Relaxed surfaces of O5Cd5Li2 (P3m1)

Miller indices refer to the conventional cell with roughly a = 3.3 Å, c = 16.1 Å. A slab's termination, or an adsorbate's site, needn't be the most stable one. Unless it was free, the lattice is the bulk crystal's, which may come from another functional.

A (01-13) slab (25 Cd, 10 Li and 25 O atoms), relaxed in r2SCAN with the first 18 atoms held:
60
Lattice="3.3136 0 0 -1.6568 18.4363 0 0 0 26.1071" pbc="T T F"
Cd 1.657 13.107 10.977
Li 0 6.341 11.304
Cd 0 16.813 12.265
Li 0 8.445 12.357
O 0 0.045 12.466
Cd 1.657 1.711 12.668
O 0 3.359 12.879
O 1.657 9.428 12.92
Cd 1.657 5.015 13.086
Cd 0 11.111 13.113
O 0 6.706 13.275
O 1.657 12.772 13.317
Cd 0 14.447 13.514
Li 1.657 7.681 13.842
Cd 1.657 18.153 14.803
Li 1.657 9.785 14.895
O 1.657 1.385 15.004
Cd 0 3.051 15.205
Li 0 5.774 7.363
Cd 0 14.215 7.43
O 1.657 15.881 7.487
Cd 0 17.514 7.618
O 0 0.697 7.804
O 1.657 6.74 7.883
Cd 1.657 2.349 8.01
Cd 0 8.374 8.073
O 0 3.99 8.221
O 1.657 9.994 8.25
Cd 0 11.609 8.215
Li 1.657 4.996 8.801
Cd 1.657 15.526 9.791
Li 1.657 7.111 9.856
O 0 17.165 9.973
Cd 0 0.404 10.129
O 1.657 2.026 10.351
O 0 8.087 10.41
Cd 0 3.677 10.568
Cd 1.657 9.796 10.564
O 1.657 5.363 10.749
O 0 11.479 10.742
O 1.657 4.717 15.398
O 0 10.766 15.445
Cd 0 6.36 15.607
Cd 1.657 12.434 15.632
O 1.657 8.058 15.792
O 0 14.095 15.805
Cd 1.657 15.741 15.988
Li 0 9.013 16.354
Li 0 11.113 17.404
Cd 1.657 1.248 17.549
O 0 2.859 17.533
Cd 1.657 4.476 17.731
O 0 6.09 17.951
O 1.657 12.118 17.963
Cd 1.657 7.704 18.127
Cd 0 13.762 18.164
O 0 9.363 18.317
O 1.657 15.389 18.291
Cd 0 17.07 18.331
Li 1.657 10.314 18.829

A (0001) slab (5 Cd, 2 Li and 5 O atoms), relaxed in r2SCAN with the first 4 atoms held:
12
Lattice="3.3136 0 0 -1.6568 2.8697 0 0 0 29.3147" pbc="T T F"
Cd 1.657 0.957 11.958
Cd 1.657 0.957 14.633
O 0 0 16.014
Cd 0 1.913 17.394
Li 0 1.913 7.222
O 1.657 0.957 7.78
Cd 0 0 9.194
O 0 1.913 10.571
O 1.657 0.957 18.747
Cd 0 0 20.124
O 0 1.913 21.539
Li 1.657 0.957 22.095

A (01-12) slab (40 Cd, 16 Li and 40 O atoms), relaxed in r2SCAN with the first 38 atoms held:
96
Lattice="6.6273 0 0 0 17.2836 0 0 0 25.2074" pbc="T T F"
O 1.657 7.471 10.78
O 4.97 7.471 10.78
O 0 10.215 10.828
O 3.314 10.215 10.828
Cd 1.657 0.333 11.265
Cd 4.97 0.333 11.265
Cd 1.657 11.852 11.266
Cd 4.97 11.852 11.266
Li 0 8.353 11.484
Li 3.314 8.353 11.484
O 0 1.953 11.708
O 3.314 1.953 11.708
O 0 13.465 11.712
O 3.314 13.465 11.712
Cd 1.657 3.572 12.153
Cd 4.97 3.572 12.153
Cd 1.657 15.093 12.153
Cd 4.97 15.093 12.153
O 0 5.171 12.604
O 3.314 5.171 12.604
Li 0 10.278 12.834
Li 3.314 10.278 12.834
Cd 1.657 6.779 13.052
Cd 4.97 6.779 13.052
O 0 8.424 13.487
O 3.314 8.424 13.487
O 1.657 11.168 13.535
O 4.97 11.168 13.535
Cd 0 1.286 13.972
Cd 3.314 1.286 13.972
Cd 0 12.805 13.973
Cd 3.314 12.805 13.973
Li 1.657 9.305 14.191
Li 4.97 9.305 14.191
O 1.657 2.906 14.415
O 4.97 2.906 14.415
O 1.657 14.418 14.419
O 4.97 14.418 14.419
O 0 3.763 7.227
Li 3.314 8.405 7.468
Li 0 8.457 7.497
Cd 1.577 5.094 7.659
Cd 5.05 5.094 7.659
O 3.314 6.428 7.981
O 1.675 9.289 8.141
O 4.952 9.289 8.141
O 0 6.696 8.211
Cd 0 10.867 8.58
Cd 3.314 10.865 8.567
Cd 3.314 16.644 8.717
Cd 0 16.659 8.738
Li 1.605 7.5 8.865
Li 5.022 7.5 8.865
O 1.653 12.415 9.005
O 4.974 12.415 9.005
O 1.681 0.96 9.061
O 4.946 0.96 9.061
Cd 0 2.602 9.147
Cd 0 14.002 9.23
Cd 3.314 13.996 9.219
Cd 3.314 2.557 9.468
O 1.713 4.183 9.856
O 4.915 4.183 9.856
Li 1.664 9.362 10.172
Li 4.963 9.362 10.172
Cd 0 5.787 10.377
Cd 3.314 5.808 10.365
Cd 3.314 4.546 14.844
Cd 0 16.003 14.826
Cd 3.314 16.004 14.832
Cd 0 4.537 14.874
O 1.604 6.166 15.317
O 5.023 6.166 15.317
Li 1.654 11.219 15.514
Li 4.973 11.219 15.514
Cd 0 7.815 15.726
Cd 3.314 7.769 15.961
O 1.632 9.41 16.162
O 4.995 9.41 16.162
O 3.314 12.143 16.227
O 0 12.158 16.231
Cd 1.657 13.7 16.684
Cd 4.97 13.7 16.684
Cd 1.638 2.257 16.818
Cd 4.989 2.257 16.818
Li 3.314 10.247 16.846
Li 0 10.256 16.843
O 3.314 3.722 16.981
O 0 15.305 17.065
O 3.314 15.292 17.065
O 0 4.075 17.217
Cd 1.659 16.895 17.391
Cd 4.968 16.895 17.391
Cd 1.735 5.358 17.538
Cd 4.893 5.358 17.538
O 3.314 6.671 17.949

A (01-15) slab (25 Cd, 10 Li and 25 O atoms), relaxed in r2SCAN with the first 17 atoms held:
60
Lattice="3.3136 0 0 -1.6568 21.7177 0 0 0 24.1694" pbc="T T F"
Cd 1.657 12.845 10.311
Cd 0 20.087 10.309
O 0 11.163 10.517
O 1.657 8.6 11.498
Cd 0 6.912 11.71
Li 0 9.681 11.822
O 1.657 5.253 11.896
Cd 0 3.601 12.075
Cd 0 18.079 12.076
O 1.657 1.934 12.268
O 1.657 16.403 12.276
Li 0 11.972 12.354
Cd 0 0.265 12.463
Cd 0 14.741 12.465
O 1.657 13.059 12.671
O 0 10.496 13.653
Cd 1.657 8.808 13.864
O 1.657 4.627 7.336
Cd 0 3.021 7.428
Li 0 5.649 7.468
O 1.657 1.397 7.601
Cd 0 14.143 7.748
Cd 1.657 21.532 7.762
O 1.657 12.577 7.995
O 0 19.916 7.96
Li 0 8.374 8.152
Cd 0 10.974 8.167
Cd 1.657 18.331 8.238
O 1.657 9.344 8.375
O 0 6.749 9.23
Cd 1.657 4.999 9.571
Li 1.657 7.775 9.639
O 0 3.328 9.799
Cd 1.657 16.131 9.811
Cd 1.657 1.691 9.929
O 0 0.012 10.142
O 0 14.533 10.124
Li 1.657 10.086 10.208
O 0 7.17 14.029
Li 1.657 11.554 13.965
Cd 1.657 5.538 14.216
Cd 1.657 19.935 14.174
O 0 3.855 14.425
O 0 18.298 14.355
Li 1.657 13.852 14.536
Cd 1.657 16.614 14.59
Cd 1.657 2.251 14.691
O 0 14.873 14.944
O 1.657 12.279 15.8
Cd 0 10.637 16.008
Li 0 13.236 16.016
Cd 1.657 0.037 16.218
O 1.657 9.052 16.216
Cd 0 7.46 16.39
O 1.657 5.85 16.539
O 1.657 20.177 16.524
Li 0 15.947 16.69
Cd 0 18.572 16.735
Cd 0 4.287 16.771
O 1.657 16.976 16.821
